Relaxed surfaces of InAlO3 (P63/mmc)

Miller indices refer to the conventional cell with roughly a = 3.2 Å, c = 11.9 Å. A slab's termination, or an adsorbate's site, needn't be the most stable one. Unless it was free, the lattice is the bulk crystal's, which may come from another functional.

A (10-10) slab (8 Al, 8 In and 24 O atoms), relaxed in r2SCAN+rVV10:
40
Lattice="3.244 0 0 0 11.8494 0 0 0 24.6412" pbc="T T F"
O 0 7.171 7.078
O 0 10.603 7.078
Al 0 8.887 7.538
In 1.622 6.108 8.05
In 1.622 11.666 8.05
O 1.622 2.962 8.249
O 1.622 8.887 8.35
O 0 0.934 8.871
Al 0 2.962 8.895
O 0 4.991 8.871
O 1.622 7.03 10.05
O 1.622 10.744 10.05
Al 1.622 8.887 10.209
O 0 2.962 10.799
In 0 0.035 10.893
In 0 5.89 10.893
O 0 8.887 11.062
Al 1.622 2.962 11.7
O 1.622 1.086 11.812
O 1.622 4.839 11.812
O 0 7.011 12.829
O 0 10.764 12.829
Al 0 8.887 12.941
O 1.622 2.962 13.579
In 1.622 5.96 13.748
In 1.622 11.814 13.748
O 1.622 8.887 13.842
Al 0 2.962 14.432
O 0 1.106 14.591
O 0 4.819 14.591
Al 1.622 8.887 15.746
O 1.622 6.859 15.77
O 1.622 10.916 15.77
O 0 2.962 16.291
O 0 8.887 16.392
In 0 0.184 16.591
In 0 5.741 16.591
Al 1.622 2.962 17.104
O 1.622 1.247 17.563
O 1.622 4.678 17.563

A (10-12) slab (10 Al, 10 In and 30 O atoms), relaxed in r2SCAN+rVV10:
50
Lattice="3.244 0 0 0 13.1141 0 0 0 27.1179" pbc="T T F"
O 0 9.073 7.059
O 0 12.986 7.638
O 1.622 4.564 8.065
In 1.622 9.48 8.127
Al 1.622 0.085 8.21
In 0 3.283 8.569
O 1.622 1.853 8.761
Al 1.622 5.923 9.211
O 1.622 7.637 9.558
O 0 10.095 9.687
O 1.622 12.239 9.77
O 0 5.504 9.933
Al 0 11.757 10.486
O 0 3.131 10.742
In 0 8.371 10.894
In 1.622 1.731 11.035
O 0 0.382 11.38
Al 0 4.787 11.642
O 1.622 8.87 12.233
O 0 10.987 12.209
O 0 6.54 12.25
O 1.622 4.424 12.433
Al 1.622 10.598 13.009
O 1.622 1.929 13.219
In 0 0.538 13.559
In 1.622 7.096 13.559
O 1.622 12.262 13.899
Al 1.622 3.593 14.108
O 1.622 9.767 14.685
O 0 3.204 14.909
O 1.622 5.321 14.885
O 0 7.651 14.868
Al 0 9.404 15.476
O 0 0.695 15.738
In 1.622 12.46 16.082
In 0 5.82 16.224
O 0 11.06 16.376
Al 0 2.434 16.632
O 0 8.687 17.185
O 1.622 1.952 17.347
O 0 4.096 17.431
O 1.622 6.554 17.56
Al 1.622 8.268 17.907
O 1.622 12.338 18.357
In 0 10.908 18.549
Al 1.622 0.992 18.908
In 1.622 4.711 18.991
O 1.622 9.627 19.052
O 0 1.205 19.48
O 0 5.118 20.059

A (21-30) slab (20 Al, 20 In and 60 O atoms), relaxed in r2SCAN+rVV10:
100
Lattice="8.5829 0 0 0 11.8494 0 0 0 24.6046" pbc="T T F"
O 0.739 7.088 7.078
O 0.739 10.686 7.078
Al 0.915 8.887 7.471
In 2.437 0.002 7.582
O 2.26 2.962 7.632
In 2.437 5.922 7.582
O 4.178 1.144 7.723
O 4.178 4.781 7.723
O 2.622 8.887 7.695
Al 3.937 2.962 8.02
O 6.199 7.162 8.148
O 6.199 10.612 8.148
In 7.978 6.126 8.55
In 7.978 11.648 8.55
O 7.918 2.962 8.621
Al 6.306 8.887 8.554
O 8.153 8.887 8.725
O 1.113 0.984 8.906
Al 1.048 2.962 8.886
O 1.113 4.941 8.906
O 3.125 6.975 9.32
O 3.125 10.799 9.32
Al 3.181 8.887 9.363
In 4.944 0.012 9.494
In 4.944 5.913 9.494
O 4.86 2.962 9.6
O 4.972 8.887 9.773
O 6.74 1.009 9.9
Al 6.721 2.962 9.875
O 6.74 4.915 9.9
O 0.043 7.035 10.428
O 0.043 10.739 10.428
Al 0.122 8.887 10.507
In 1.857 0.029 10.727
O 1.785 2.962 10.66
In 1.857 5.896 10.727
O 1.95 8.887 10.775
O 3.692 1.092 11.011
Al 3.635 2.962 11.02
O 3.692 4.833 11.011
O 5.524 7.011 11.415
O 5.524 10.763 11.415
Al 5.558 8.887 11.526
O 7.287 2.962 11.67
In 7.333 0 11.781
In 7.333 5.924 11.781
O 7.397 8.887 11.831
O 0.581 1.087 12.106
Al 0.539 2.962 12.05
O 0.581 4.838 12.106
O 2.484 7.011 12.499
O 2.484 10.763 12.499
Al 2.526 8.887 12.555
In 4.316 0 12.824
O 4.251 2.962 12.774
In 4.316 5.925 12.824
O 4.361 8.887 12.935
Al 6.09 2.962 13.078
O 6.124 1.086 13.189
O 6.124 4.839 13.189
O 7.956 7.017 13.594
Al 8.014 8.887 13.584
O 7.956 10.757 13.594
O 1.115 2.962 13.83
In 1.209 5.954 13.878
O 1.28 8.887 13.945
In 1.209 11.82 13.878
Al 2.943 2.962 14.098
O 3.022 1.11 14.176
O 3.022 4.815 14.176
O 4.908 6.934 14.705
Al 4.927 8.887 14.729
O 4.908 10.84 14.705
O 6.676 2.962 14.832
O 6.788 8.887 15.005
In 6.704 5.937 15.111
In 6.704 11.837 15.111
Al 8.467 2.962 15.242
O 8.523 1.051 15.284
O 8.523 4.874 15.284
O 1.952 6.908 15.699
Al 2.017 8.887 15.719
O 1.952 10.866 15.699
O 3.495 2.962 15.88
O 3.73 8.887 15.983
In 3.67 0.201 16.055
Al 5.342 2.962 16.051
In 3.67 5.723 16.055
O 5.449 1.237 16.457
O 5.449 4.687 16.457
Al 7.711 8.887 16.585
O 0.444 2.962 16.91
O 7.47 7.069 16.882
O 7.47 10.706 16.882
In 0.628 5.927 17.023
O 0.806 8.887 16.973
In 0.628 11.847 17.023
Al 2.15 2.962 17.134
O 2.327 1.163 17.527
O 2.327 4.761 17.527

A (10-11) slab (16 Al, 16 In and 48 O atoms), relaxed in r2SCAN+rVV10:
80
Lattice="6.4881 0 0 1.622 12.1779 0 0 0 25.2745" pbc="T T F"
In 6.493 0.639 7.505
O 1.671 7.187 7.805
O 4.806 7.17 7.858
O 6.495 2.768 7.971
O 3.245 3.25 8.041
O 4.681 0.883 8.245
O 1.811 0.868 8.256
O 1.612 10.582 8.436
In 3.242 5.765 8.507
In 6.497 6.112 8.618
Al 1.636 8.784 8.618
Al 1.674 2.788 8.697
Al 4.822 2.796 8.694
Al 4.831 8.728 8.704
O 4.872 10.459 8.661
O 1.499 4.695 9.148
O 4.999 4.687 9.138
O 6.517 8.526 9.432
O 3.195 8.604 9.474
In 3.312 11.473 9.728
In 6.415 11.495 9.715
O 1.632 2.294 10.501
O 4.858 2.3 10.507
O 3.258 6.398 10.682
O 6.485 0.157 10.827
O 6.474 6.436 10.791
O 3.247 0.159 10.964
Al 3.242 2.013 11.35
Al 6.492 2.017 11.325
In 1.618 5.11 11.283
In 4.872 5.083 11.275
Al 3.232 8.194 11.259
Al 6.496 8.214 11.281
O 3.239 10.065 11.496
O 6.495 10.06 11.477
O 3.238 3.839 11.893
O 6.496 3.827 11.907
O 1.631 8.029 12.123
O 4.855 8.082 12.15
In 1.623 10.921 12.611
In 4.865 10.842 12.663
O 6.499 1.503 13.124
O 3.235 1.556 13.151
O 1.629 5.746 13.382
O 4.858 5.758 13.368
O 3.249 11.698 13.779
O 6.481 11.703 13.797
Al 1.624 7.573 13.925
Al 4.862 7.569 13.949
Al 1.634 1.391 14.015
Al 4.858 1.371 13.994
In 3.248 4.476 13.991
In 6.482 4.503 13.999
O 1.619 9.427 14.31
O 4.87 9.428 14.447
O 4.88 3.149 14.483
O 1.608 3.188 14.592
O 3.234 7.292 14.773
O 6.496 7.286 14.768
In 3.176 10.29 15.547
In 6.561 10.268 15.559
O 1.671 0.981 15.801
O 4.837 1.059 15.842
O 3.367 4.89 16.127
O 6.355 4.898 16.137
Al 6.524 0.858 16.571
Al 3.192 6.797 16.577
Al 6.532 6.79 16.58
O 1.616 11.305 16.614
Al 3.23 0.802 16.657
In 4.857 3.474 16.657
In 1.624 3.82 16.768
O 4.877 11.182 16.838
O 3.055 8.717 17.018
O 6.673 8.703 17.03
O 1.621 6.335 17.234
O 4.859 6.818 17.303
O 6.548 2.415 17.417
O 3.195 2.398 17.469
In 4.862 8.946 17.77
